Relaxed structures: Fm-3m NaF(100) on Fd-3m ZnAl2S4(100)

5 cells of NaF(100) on 1 of ZnAl2S4(100), with [031] along [011]; the film is strained by −1.8% and −1.8% in the plane and +0.8% along its normal. The learned potential PET-MAD placed the film on the substrate, for up to three pairs of terminations. DFT then relaxed up to 6 Å on each side of the interface, with the rest of the substrate held and the rest of the film rigid, and the same atoms of each slab alone.

The interface (16 Al, 40 F, 40 Na, 32 S and 8 Zn atoms), relaxed in r2SCAN+rVV10:
136
Lattice="7.0583 0 0 0 7.0583 0 0 0 53.76" pbc="T T F"
S 6.508 1.681 7.169
S 4.134 5.443 7.609
Al 5.408 0.062 8.047
Zn 6.99 2.797 9.024
S 1.976 0.064 9.863
Al 3.59 5.366 9.869
S 1.865 3.522 10.113
S 5.212 0.098 10.298
S 5.11 3.474 10.258
Al 3.441 1.74 10.46
Zn 0.277 0.055 11.4
S 3.499 5.2 12.474
Al 1.733 3.616 12.632
Al 5.269 3.596 12.636
S 0.013 1.943 12.737
S 3.484 1.966 12.715
S 7.054 5.215 12.721
Zn 3.529 0 13.892
S 1.635 3.529 15.048
S 5.423 3.529 15.048
Al 0 1.765 15.14
Al 0 5.294 15.14
S 1.635 0 15.232
S 5.423 0 15.232
Zn 3.529 3.529 16.388
S 0 1.635 17.544
S 0 5.423 17.544
Al 1.765 0 17.635
Al 5.294 0 17.635
S 3.529 1.635 17.727
S 3.529 5.423 17.727
Zn 0 3.529 18.883
S 1.894 0 20.039
S 5.164 0 20.039
Al 3.529 1.765 20.131
Al 3.529 5.294 20.131
S 1.894 3.529 20.223
S 5.164 3.529 20.223
Zn 0 0 21.379
S 3.532 1.931 22.548
S 7.041 1.94 22.585
Al 1.748 3.588 22.627
Al 5.275 3.594 22.645
S 3.525 5.207 22.569
S 7.039 5.207 22.788
Zn 3.675 0.048 23.916
Al 7.023 1.689 24.846
S 1.561 3.496 25.002
S 5.434 3.505 25.119
S 1.69 0.064 25.239
Al 0.011 5.404 25.329
S 5.466 0.079 25.366
Zn 3.468 2.806 26.049
S 0.357 5.375 27.621
Al 1.873 6.964 27.707
S 3.09 1.738 27.932
F 2.216 6.64 29.479
Na 4.482 0.53 30.225
F 6.611 1.163 30.444
Na 1.605 1.982 30.418
Na 5.818 3.307 30.424
Na 2.965 4.594 30.381
Na 0.04 6.045 30.358
F 4.984 5.432 30.498
F 0.86 4.022 30.627
F 3.742 2.565 30.715
Na 6.485 1.178 32.728
F 0.178 6.133 32.738
F 4.362 0.448 32.757
F 1.573 1.839 32.777
F 5.813 3.298 32.825
Na 0.862 3.986 32.819
F 2.961 4.736 32.792
Na 5.094 5.406 32.75
Na 3.693 2.595 32.857
Na 2.274 6.817 32.899
Na 4.394 0.465 35.091
F 6.502 1.17 35.087
Na 1.552 1.88 35.101
F 3.675 2.58 35.122
Na 5.801 3.291 35.099
F 0.864 4.002 35.111
Na 2.982 4.702 35.107
F 5.093 5.409 35.094
Na 0.143 6.115 35.085
F 2.267 6.821 35.13
F 4.386 0.467 37.408
Na 6.503 1.173 37.408
F 1.563 1.879 37.408
Na 3.68 2.585 37.408
F 5.798 3.291 37.408
Na 0.857 3.997 37.408
F 2.974 4.702 37.408
Na 5.092 5.408 37.408
F 0.151 6.114 37.408
Na 2.268 6.82 37.408
Na 4.386 0.467 39.7
F 6.503 1.173 39.7
Na 1.563 1.879 39.7
F 3.68 2.585 39.7
Na 5.798 3.291 39.7
F 0.857 3.997 39.7
Na 2.974 4.702 39.7
F 5.092 5.408 39.7
Na 0.151 6.114 39.7
F 2.268 6.82 39.7
F 4.386 0.467 41.992
Na 6.503 1.173 41.992
F 1.563 1.879 41.992
Na 3.68 2.585 41.992
F 5.798 3.291 41.992
Na 0.857 3.997 41.992
F 2.974 4.702 41.992
Na 5.092 5.408 41.992
F 0.151 6.114 41.992
Na 2.268 6.82 41.992
Na 4.392 0.464 44.3
F 6.51 1.169 44.293
Na 1.569 1.875 44.3
F 3.687 2.58 44.293
Na 5.804 3.287 44.3
F 0.864 3.992 44.293
Na 2.98 4.699 44.3
F 5.099 5.404 44.293
Na 0.157 6.11 44.3
F 2.275 6.815 44.293
F 4.387 0.468 46.627
Na 6.504 1.174 46.587
F 1.564 1.879 46.627
Na 3.681 2.586 46.587
F 5.799 3.291 46.627
Na 0.858 3.998 46.587
F 2.976 4.702 46.627
Na 5.093 5.409 46.587
F 0.152 6.114 46.627
Na 2.269 6.821 46.587

The strained slab of Fm-3m NaF(100) alone (40 F and 40 Na atoms), relaxed in r2SCAN+rVV10:
80
Lattice="7.0583 0 0 0 7.0583 0 0 0 30.24" pbc="T T F"
Na 4.378 0.458 7.074
F 6.495 1.165 7.056
Na 1.555 1.871 7.072
F 3.672 2.577 7.058
Na 5.79 3.282 7.073
F 0.849 3.989 7.056
Na 2.966 4.695 7.074
F 5.084 5.399 7.058
Na 0.143 6.106 7.072
F 2.261 6.812 7.056
F 4.378 0.46 9.373
Na 6.496 1.165 9.37
F 1.554 1.873 9.373
Na 3.672 2.579 9.366
F 5.79 3.283 9.373
Na 0.848 3.99 9.369
F 2.966 4.696 9.373
Na 5.084 5.401 9.37
F 0.143 6.107 9.373
Na 2.26 6.814 9.369
Na 4.378 0.462 11.677
F 6.496 1.167 11.677
Na 1.555 1.873 11.678
F 3.672 2.579 11.677
Na 5.79 3.284 11.677
F 0.849 3.991 11.677
Na 2.967 4.697 11.677
F 5.084 5.402 11.677
Na 0.143 6.108 11.678
F 2.261 6.814 11.677
F 4.379 0.462 13.982
Na 6.497 1.168 13.982
F 1.556 1.874 13.982
Na 3.673 2.58 13.982
F 5.791 3.285 13.982
Na 0.85 3.991 13.982
F 2.967 4.697 13.982
Na 5.085 5.403 13.982
F 0.144 6.109 13.982
Na 2.261 6.814 13.982
Na 4.379 0.462 16.274
F 6.497 1.168 16.274
Na 1.556 1.874 16.274
F 3.673 2.58 16.274
Na 5.791 3.285 16.274
F 0.85 3.991 16.274
Na 2.967 4.697 16.274
F 5.085 5.403 16.274
Na 0.144 6.109 16.274
F 2.261 6.814 16.274
F 4.379 0.462 18.566
Na 6.497 1.168 18.566
F 1.556 1.874 18.566
Na 3.673 2.58 18.566
F 5.791 3.285 18.566
Na 0.85 3.991 18.566
F 2.967 4.697 18.566
Na 5.085 5.403 18.566
F 0.144 6.109 18.566
Na 2.261 6.814 18.566
Na 4.385 0.458 20.874
F 6.503 1.163 20.866
Na 1.562 1.87 20.874
F 3.68 2.575 20.866
Na 5.797 3.282 20.874
F 0.857 3.987 20.866
Na 2.973 4.693 20.874
F 5.092 5.398 20.866
Na 0.15 6.105 20.874
F 2.268 6.81 20.866
F 4.38 0.462 23.2
Na 6.497 1.169 23.16
F 1.557 1.874 23.2
Na 3.674 2.581 23.16
F 5.792 3.285 23.2
Na 0.851 3.992 23.16
F 2.969 4.697 23.2
Na 5.086 5.404 23.16
F 0.145 6.109 23.2
Na 2.262 6.816 23.16
